Relaxed surfaces of WO3 (I-42d)

Miller indices refer to the conventional cell with roughly a = 7.2 Å, c = 10.2 Å. A slab's termination, or an adsorbate's site, needn't be the most stable one. Unless it was free, the lattice is the bulk crystal's, which may come from another functional.

A (101) slab (48 O and 16 W atoms), relaxed in r2SCAN with the first 26 atoms held:
64
Lattice="7.2843 0 0 0.1979 12.5004 0 0 0 26.6694" pbc="T T F"
O 5.156 1.449 11.075
O 1.612 7.699 11.075
O 2.506 1.421 11.178
O 3.789 3.757 11.183
O 6.247 7.671 11.178
O 0.246 10.007 11.183
W 3.927 0.162 11.265
W 0.384 6.412 11.265
W 5.525 3.45 11.494
W 1.981 9.7 11.494
W 1.882 3.132 11.722
W 5.624 9.382 11.722
O 1.532 4.998 11.809
O 6.152 5.097 11.804
O 5.273 11.248 11.809
O 2.609 11.347 11.804
O 0.147 2.739 11.913
O 3.888 8.989 11.913
O 3.905 0.605 13.295
O 5.174 2.933 13.289
O 0.362 6.855 13.295
O 1.631 9.183 13.289
O 2.51 2.897 13.381
O 6.251 9.147 13.381
W 4.026 1.964 14.453
W 0.483 8.214 14.453
O 0.365 3.765 7.14
O 4.053 10.222 7.113
O 0.203 1.305 8.394
W 0.26 3.001 8.66
W 4 10.384 8.797
O 4.052 12.131 9.451
O 5.373 9.595 9.586
O 2.498 9.712 9.557
O 1.709 3.327 9.748
O 5.997 3.427 9.678
O 0.257 5.829 9.653
O 3.895 3.815 15.45
O 0.417 10.276 15.479
O 2.404 1.428 15.555
O 1.769 7.756 15.585
O 6.399 7.864 15.611
O 5.106 1.42 15.724
O 5.31 5.678 17.033
W 4.044 4.401 17.104
O 3.997 7.995 17.189
W 0.411 10.605 17.178
W 2.051 1.389 17.3
O 2.745 5.668 17.434
O 1.603 12.061 17.439
O 6.336 12.002 17.486
O 0.178 1.767 17.606
W 5.763 7.61 17.617
O 2.496 3.108 17.669
O 0.394 7.075 17.754
W 2.18 7.5 17.794
O 1.67 9.424 17.758
O 6.369 9.429 17.79
O 5.065 3.119 17.948
O 3.681 0.835 17.954
W 5.671 1.216 18.023
O 5.529 7.255 19.261
O 2.49 7.487 19.455
O 5.814 1.076 19.692

A (310) slab (60 O and 20 W atoms), relaxed in r2SCAN with the first 30 atoms held:
80
Lattice="10.4406 0 0 -5.2203 11.36 0 0 0 26.1" pbc="T T F"
W 3.915 0.656 11.083
O 5.23 4.005 11.14
W 1.305 5.985 11.258
O 2.6 4.758 11.391
O -0.01 7.59 11.375
O -2.6 8.565 11.7
O 3.359 2.272 11.914
O 7.082 2.272 11.914
O 2.62 7.339 12.128
O -2.62 11.146 12.437
O 5.21 8.314 12.453
W -3.915 9.919 12.57
O 5.23 0.539 12.688
W 3.915 3.888 12.745
O 0.749 5.68 13.05
O 4.472 5.68 13.05
W 3.915 7.472 13.355
O 5.23 10.821 13.412
W 6.525 1.441 13.53
O 5.21 3.046 13.647
O 7.82 0.214 13.663
O 2.62 4.021 13.972
O -3.359 9.088 14.186
O 3.359 9.088 14.186
O 7.841 2.795 14.4
O -0.01 3.77 14.725
O 2.6 6.602 14.709
W 1.305 5.375 14.842
O 5.23 7.355 14.96
W 3.915 10.704 15.017
O 8.962 1.11 6.876
O 2.034 7.986 6.923
O 7.677 5.41 7.468
O -0.073 6.103 7.688
O 5.686 10.081 7.795
O -0.784 3.589 8.147
W 1.062 7.433 8.199
W 9.294 1.818 8.378
O 5.78 3.39 8.551
W -1.612 5.289 8.688
O 0.032 8.74 8.847
O 0.281 0.993 9.14
O -2.553 9.404 9.176
W -3.911 10.61 9.17
O 7.834 1.744 9.407
O 2.05 6.84 9.619
O -1.836 6.927 9.553
O 2.737 0.567 9.703
O 7.842 4.377 10.004
W 6.413 3.12 10.107
O 5.24 1.459 10.226
O 0.08 5.153 10.316
W -1.293 8.496 10.491
O 5.763 10.098 10.726
O -0.709 10.243 10.849
O 9.751 1.133 15.241
O -0.189 9.011 15.207
O 5.768 1.213 15.378
W -1.283 2.855 15.608
O 0.065 6.174 15.782
O 5.246 9.91 15.897
W 6.41 8.264 15.979
O -2.578 7.014 16.084
O 2.674 10.843 16.3
O 2.065 4.524 16.479
O -1.849 4.436 16.563
O -2.518 9.648 16.658
W -0.769 9.299 16.777
W 6.435 0.928 17.015
O 7.922 1.953 16.972
O 0.039 2.639 17.256
W -1.58 6.079 17.378
O 0.284 10.613 17.504
O 5.82 7.997 17.553
O -0.633 7.787 17.779
W 1.079 3.939 17.902
O 5.497 1.839 18.096
O -0.047 5.275 18.409
O -2.678 6.047 18.655
O 2.043 3.382 19.185

A (301) slab (60 O and 20 W atoms), relaxed in r2SCAN with the first 29 atoms held:
80
Lattice="7.1847 0 0 3.5923 16.0676 0 0 0 27.3848" pbc="T T F"
O 7.185 10.384 11.483
O 2.31 3.001 12.039
O 4.992 2.956 12.148
O 3.592 12.929 12.066
O 5.785 8.273 12.314
O 8.467 8.267 12.433
W 6.908 6.896 12.525
O 1.282 5.526 12.618
O 5.785 5.519 12.737
O 4.992 10.837 12.902
O 3.592 0.864 12.984
O 9.495 10.791 13.012
W 1.796 4.013 13.423
O 7.185 3.408 13.568
W 3.869 11.985 13.692
O 3.592 4.493 13.817
W 5.388 3.889 13.962
O 7.185 7.037 14.4
O 9.495 13.178 14.373
O 4.992 13.132 14.483
O 2.193 2.382 14.648
O 4.875 2.376 14.767
W 3.315 1.005 14.86
O 8.467 15.702 14.952
O 5.785 15.696 15.071
O 1.4 4.946 15.236
O 5.902 4.9 15.346
O 3.592 11.041 15.319
O 7.185 13.585 15.902
O 3.317 3.549 6.899
O 9.04 14.635 7.196
O 4.79 1.185 7.747
O 7.359 7.3 7.697
O 1.913 1.252 7.992
W 3.388 2.298 8.044
O 3.597 12.53 8.387
W 8.85 15.494 8.629
O 6.879 15.233 8.773
O 7.023 0.057 8.855
W 7.26 7.907 9.283
W 5.233 15.795 9.373
O 5.801 8.989 9.589
O 3.515 2.943 9.735
O 8.686 8.877 9.723
O 9.186 14.139 9.885
W 3.276 12.723 10.053
O 4.71 14.255 10.085
O 4.776 0.714 10.448
O 9.347 11.343 10.395
O 4.876 11.447 10.369
O 7.147 6.595 10.521
O 2.062 0.72 10.743
W 5.413 9.993 11.232
O 3.622 9.276 11.264
W 3.827 1.848 11.429
W 9.058 9.767 11.639
W 9.015 14.122 15.79
O 3.636 14.674 16.124
W 5.359 13.946 16.226
W 7.471 5.964 16.269
O 5.74 7.158 16.633
O 3.538 1.311 16.788
O 9.352 12.61 16.946
O 8.499 7.233 17.026
O 4.913 12.504 17.054
O 4.867 9.834 17.213
W 3.207 11.093 17.39
O 9.255 9.758 17.519
O 7.187 4.96 17.613
O 8.706 15.13 17.67
O 5.821 14.997 17.808
W 5.284 8.266 17.927
W 3.682 0.023 18.082
O 3.735 7.764 18.691
O 6.796 8.389 18.871
W 8.879 8.026 18.981
O 3.572 11.415 19.02
O 3.784 0.655 19.65
O 1.535 6.551 19.802
O 9.012 9.178 20.227

A (310) slab (120 O and 40 W atoms), relaxed in r2SCAN:
160
Lattice="10.4406 0 0 0 22.7199 0 0 0 26.1" pbc="T T F"
O 8.971 1.051 6.815
O 2.231 7.652 6.826
O 7.247 19.049 6.847
O 2.822 16.522 7.323
O 1.781 22.381 7.31
O 7.839 5.315 7.395
O 0.084 5.864 7.689
O 5.289 17.107 7.849
O 5.824 10.776 7.875
O 10.281 15.243 8.014
W 1.225 7.211 8.12
W 6.313 18.58 8.181
O 9.729 3.412 8.254
W 9.23 1.667 8.369
O 5.647 3.479 8.446
O 10.437 20.726 8.468
W 8.913 5.17 8.681
O 0.214 8.583 8.664
O 5.216 19.891 8.741
W 3.649 16.47 8.79
W 1.223 21.852 8.826
O 8.036 9.229 8.895
O 1.884 13.219 8.858
O 4.35 14.649 9.054
O 0.033 0.681 9.242
W 6.815 10.513 9.233
O 7.668 1.685 9.262
O 2.656 20.622 9.301
W 0.536 14.666 9.437
O 8.762 6.821 9.502
O 2.178 6.671 9.586
O 3.396 18.094 9.617
O 7.342 18.117 9.611
O 2.139 15.658 9.735
O 7.791 11.967 9.778
W 6.317 3.055 9.935
O 7.806 4.271 9.907
O 10.084 13.023 9.877
O 2.66 0.476 10.004
O 4.182 11.962 9.978
W 3.296 13.412 9.962
O 5.232 1.444 10.235
W 9.329 8.489 10.32
O 0.148 5.065 10.384
W 3.927 19.87 10.394
O 5.295 16.482 10.458
O 9.813 10.274 10.587
O 5.958 9.973 10.709
O 10.121 15.464 10.793
O 4.586 21.536 10.85
O 5.247 3.945 11.099
O 0.863 21.519 11.112
W 3.924 0.607 11.199
O 0.214 7.621 11.204
W 9.212 12.03 11.176
W 1.38 5.94 11.26
W 6.499 17.418 11.289
O 5.366 18.978 11.257
O 2.682 4.711 11.439
O 7.83 16.158 11.474
O 8.069 8.523 11.563
O 2.522 13.617 11.592
O 2.799 19.829 11.84
O 7.253 2.298 11.934
O 3.457 2.228 12.029
O 8.609 13.588 11.954
O 2.761 7.3 12.115
O 8.005 18.718 12.154
O 7.976 11.049 12.281
O 0.272 12.057 12.327
O 5.388 8.246 12.455
W 9.189 15.33 12.622
O 2.826 22.399 12.6
W 4.031 3.911 12.739
W 6.657 9.746 12.668
W 1.532 21.11 12.657
O 5.405 0.56 12.771
O 0.261 19.584 12.861
O 0.802 5.68 13.05
O 4.625 5.68 13.05
O 5.951 17.04 13.05
O 9.854 17.04 13.05
O 0.261 14.495 13.239
O 5.405 10.8 13.328
W 6.657 1.614 13.431
W 4.031 7.449 13.361
W 1.532 12.97 13.443
O 2.826 11.681 13.5
W 9.189 18.75 13.478
O 5.388 3.114 13.645
O 7.976 0.311 13.819
O 0.272 22.023 13.773
O 8.005 15.362 13.946
O 2.761 4.06 13.985
O 3.457 9.132 14.071
O 8.609 20.491 14.146
O 7.253 9.062 14.166
O 2.799 14.251 14.26
O 8.069 2.837 14.537
O 2.522 20.463 14.508
O 7.83 17.922 14.626
O 2.682 6.649 14.661
W 1.38 5.42 14.84
O 5.366 15.102 14.843
W 6.499 16.662 14.811
O 0.214 3.739 14.896
W 3.924 10.753 14.901
W 9.212 22.05 14.924
O 5.247 7.415 15.001
O 0.863 12.561 14.988
O 4.586 12.544 15.25
O 10.121 18.616 15.307
O 5.958 1.387 15.391
O 9.813 1.086 15.513
O 5.295 17.598 15.642
O 0.148 6.295 15.716
W 3.927 14.21 15.706
W 9.329 2.871 15.78
O 5.232 9.916 15.865
O 2.66 10.884 16.095
W 3.296 20.668 16.138
O 4.182 22.117 16.122
O 7.806 7.089 16.193
W 6.317 8.305 16.165
O 10.084 21.057 16.223
O 7.791 22.113 16.322
O 2.139 18.422 16.364
O 2.178 4.689 16.514
O 3.396 15.986 16.483
O 7.342 15.963 16.489
O 8.762 4.539 16.598
W 0.536 19.414 16.663
O 7.668 9.675 16.838
O 2.656 13.458 16.798
W 6.815 0.846 16.867
O 0.033 10.679 16.858
O 4.35 19.43 17.046
O 8.036 2.131 17.205
O 1.884 20.861 17.242
W 1.223 12.227 17.274
W 3.649 17.609 17.31
O 0.214 2.776 17.436
W 8.913 6.19 17.419
O 5.216 14.189 17.359
O 10.437 13.354 17.632
O 5.647 7.881 17.654
W 9.23 9.693 17.731
O 9.729 7.948 17.846
W 6.313 15.5 17.919
W 1.225 4.149 17.98
O 10.281 18.837 18.085
O 5.824 0.584 18.225
O 5.289 16.972 18.251
O 0.084 5.496 18.41
O 7.839 6.045 18.705
O 1.781 11.698 18.79
O 2.822 17.558 18.777
O 2.231 3.708 19.274
O 8.971 10.309 19.285
O 7.247 15.031 19.253
